Relaxed structures from a DFT study of HI adsorbed on Si(100)-(2×1), with one H on each dimer atom

They can include metastable forms and reference structures, such as a clean host or a free molecule. Learned potentials proposed many of the starting structures, and made any amorphous part.

A slab (H25ISi56), relaxed in r2SCAN+rVV10 with the first 32 atoms held:
82
Lattice="10.8715 0 0 0 10.8715 0 0 0 27" pbc="T T F"
H 0.806 0.806 5.006
H 6.239 0.804 5
H 1.912 1.912 5.006
H 7.35 1.914 5
H 3.524 3.524 5.006
H 8.957 3.522 5
H 4.63 4.63 5.006
H 10.068 4.632 5
H 0.804 6.239 5
H 6.242 6.242 5.006
H 7.348 7.348 5.006
H 1.914 7.35 5
H 3.522 8.957 5
H 8.959 8.959 5.006
H 4.632 10.068 5
H 10.066 10.066 5.006
Si 0 0 5.928
Si 5.436 0 5.928
Si 2.718 2.718 5.928
Si 8.154 2.718 5.928
Si 0 5.436 5.928
Si 5.436 5.436 5.928
Si 2.718 8.154 5.928
Si 8.154 8.154 5.928
Si 4.077 1.359 7.287
Si 9.513 1.359 7.287
Si 1.359 4.077 7.287
Si 6.795 4.077 7.287
Si 4.077 6.795 7.287
Si 9.513 6.795 7.287
Si 1.359 9.513 7.287
Si 6.795 9.513 7.287
Si 8.13 0.024 8.644
Si 5.458 2.695 8.644
Si 10.849 2.741 8.644
Si 8.178 5.413 8.643
Si 2.695 5.459 8.644
Si 0.024 8.13 8.644
Si 5.412 8.178 8.643
Si 2.741 10.849 8.644
Si 1.359 1.36 9.918
Si 4.076 4.076 9.918
Si 6.796 6.796 9.915
Si 9.513 9.512 9.916
Si 6.794 1.359 10.085
Si 9.514 4.078 10.084
Si 1.359 6.794 10.086
Si 4.077 9.513 10.085
Si 0 -0.001 11.231
Si 2.716 2.719 11.236
Si 5.436 5.438 11.229
Si 8.154 8.154 11.233
Si 5.436 0 11.487
Si 8.156 2.716 11.483
Si 0.001 5.435 11.488
Si 2.718 8.155 11.485
Si 9.592 1.281 12.723
Si 3.995 1.432 12.727
Si 1.434 3.998 12.733
Si 6.724 4.159 12.718
Si 4.155 6.719 12.723
Si 9.436 6.873 12.726
Si 6.872 9.436 12.726
Si 1.282 9.591 12.725
Si 4.929 3.232 13.926
Si 3.224 4.934 13.946
Si 7.647 5.946 13.945
Si 5.943 7.647 13.945
Si 10.365 8.662 13.945
Si 8.662 10.365 13.944
Si 2.207 0.505 13.952
Si 0.502 2.209 13.952
H 2.592 0.113 15.338
H 0.105 2.588 15.338
H 5.326 2.854 15.321
H 2.861 5.315 15.342
H 8.024 5.562 15.338
H 5.563 8.024 15.339
H 10.743 8.284 15.339
H 8.283 10.746 15.337
H 3.885 2.769 16.724
I 2.72 2.704 17.847
